Relaxed crystal structures

Sr4GeTe2 (I-42d), relaxed in r2SCANh:
{"group": "I-42d", "cell": {"a": 9.794, "c": 10.086}, "sites": [["Sr", "16e", 0.0644, 0.3105, 0.9559], ["Ge", "4a", 0, 0, 0], ["Te", "8d", 0.3899, 0.25, 0.125]]}

Ca4GeTe2 (I-42d), relaxed in r2SCAN+rVV10:
{"group": "I-42d", "cell": {"a": 9.222, "c": 9.494}, "sites": [["Ca", "16e", 0.0656, 0.3116, 0.9592], ["Ge", "4a", 0, 0, 0], ["Te", "8d", 0.39, 0.25, 0.125]]}

Ba4GeTe2 (I-42d), relaxed in r2SCAN+rVV10:
{"group": "I-42d", "cell": {"a": 10.225, "c": 10.485}, "sites": [["Ba", "16e", 0.0676, 0.313, 0.956], ["Ge", "4a", 0, 0, 0], ["Te", "8d", 0.3835, 0.25, 0.125]]}

K2Ba6Ge4Te5 (C2), relaxed in r2SCAN+rVV10:
{"group": "I2", "cell": {"a": 10.523, "b": 10.49, "c": 11.787, "beta": 95.06}, "sites": [["Ge", "4c", 0.0498, 0.917, 0.102], ["Ge", "4c", 0.9, 0.0927, 0.0505], ["Ba", "4c", 0.3354, 0.9007, 0.0283], ["Ba", "4c", 0.9022, -0.0092, 0.3349], ["Ba", "4c", 0.2003, 0.2651, 0.153], ["K", "4c", 0.9476, 0.633, 0.1644], ["Te", "4c", 0.2308, 0.0804, 0.4108], ["Te", "4c", 0.6012, 0.8323, 0.2356], ["Te", "2b", 0.5, 0.2101, 0]]}

Sr2Ca2GeTe2 (Fdd2), relaxed in r2SCAN+rVV10:
{"group": "Fdd2", "cell": {"a": 13.231, "b": 13.614, "c": 9.783}, "sites": [["Ca", "16b", 0.185, 0.1266, 0.96], ["Sr", "16b", 0.1198, 0.8097, 0.0466], ["Ge", "8a", 0, 0, -0.0083], ["Te", "16b", 0.3236, 0.9304, 0.1337]]}

K2Sr14Ge3Te9 (P1), relaxed in r2SCAN+rVV10:
{"group": "P1", "cell": {"a": 9.808, "b": 9.808, "c": 10.021, "alpha": 89.07, "beta": 90.24, "gamma": 89.96}, "sites": [["K", "1a", 0.07, 0.33, 0.955], ["K", "1a", 0.3101, 0.9398, 0.0558], ["Sr", "1a", 0.9268, 0.6703, 0.9756], ["Sr", "1a", 0.65, 0.0816, 0.0375], ["Sr", "1a", 0.0615, 0.2152, 0.2987], ["Sr", "1a", 0.9212, 0.8232, 0.3144], ["Sr", "1a", 0.1933, 0.9453, 0.7126], ["Sr", "1a", 0.8021, 0.0841, 0.6973], ["Sr", "1a", 0.5516, 0.8265, 0.4588], ["Sr", "1a", 0.4306, 0.2033, 0.4611], ["Sr", "1a", 0.8041, 0.4564, 0.5553], ["Sr", "1a", 0.1807, 0.578, 0.5503], ["Sr", "1a", 0.5601, 0.7076, 0.802], ["Sr", "1a", 0.4222, 0.3301, 0.7963], ["Sr", "1a", 0.6792, 0.4459, 0.217], ["Sr", "1a", 0.3019, 0.5845, 0.2102], ["Ge", "1a", 0.4929, 0.5152, 0.5064], ["Ge", "1a", 0.9907, 0.5225, 0.2701], ["Ge", "1a", 0.4998, 0.0203, 0.7427], ["Te", "1a", 0.9766, 0.0031, 0.005], ["Te", "1a", 0.3791, 0.2688, 0.1329], ["Te", "1a", 0.6143, 0.7619, 0.131], ["Te", "1a", 0.2436, 0.6325, 0.8771], ["Te", "1a", 0.738, 0.3962, 0.8851], ["Te", "1a", 0.8821, 0.7665, 0.6452], ["Te", "1a", 0.1027, 0.2574, 0.6259], ["Te", "1a", 0.7453, 0.1245, 0.3666], ["Te", "1a", 0.235, 0.9051, 0.3857]]}

K2Sr14Ge3Te9 (R3), relaxed in r2SCAN+rVV10:
{"group": "R3", "cell": {"a": 13.858, "c": 17.374}, "sites": [["K", "3a", 0, 0, 0.578], ["K", "3a", 0, 0, 0.8293], ["Sr", "3a", 0, 0, 0.0879], ["Sr", "3a", 0, 0, 0.3066], ["Sr", "9b", 0.1295, 0.7489, 0.31], ["Sr", "9b", 0.6165, 0.7214, 0.5629], ["Sr", "9b", 0.1289, 0.7356, 0.8221], ["Sr", "9b", 0.6215, 0.7445, 0.0678], ["Ge", "9b", 0.1709, 0.9546, 0.2116], ["Te", "9b", 0.7818, 0.9483, 0.4629], ["Te", "9b", 0.166, 0.9492, 0.7141], ["Te", "9b", 0.7928, 0.9668, 0.966]]}

K2Sr14Ge3Te9 (P2), relaxed in r2SCAN+rVV10:
{"group": "P2", "cell": {"a": 9.912, "b": 9.869, "c": 9.841, "beta": 90.91}, "sites": [["K", "2e", 0.3358, 0.43, 0.9322], ["Sr", "2e", 0.8302, 0.079, 0.0636], ["Sr", "2e", 0.8164, 0.9507, 0.445], ["Sr", "2e", 0.9312, 0.3177, 0.6857], ["Sr", "2e", 0.9316, 0.7081, 0.8163], ["Sr", "2e", 0.3305, 0.5985, 0.5808], ["Sr", "2e", 0.421, 0.8328, 0.1935], ["Sr", "2e", 0.4175, 0.1705, 0.3248], ["Ge", "2e", 0.8807, 0.0146, 0.7548], ["Ge", "1d", 0.5, 0.8856, 0.5], ["Te", "2e", 0.3637, 0.5062, 0.2641], ["Te", "1a", 0, 0.4029, 0], ["Te", "1b", 0, 0.6269, 0.5], ["Te", "1c", 0.5, 0.1159, 0], ["Te", "2e", 0.7431, 0.2708, 0.377], ["Te", "2e", 0.7437, 0.7588, 0.1227]]}
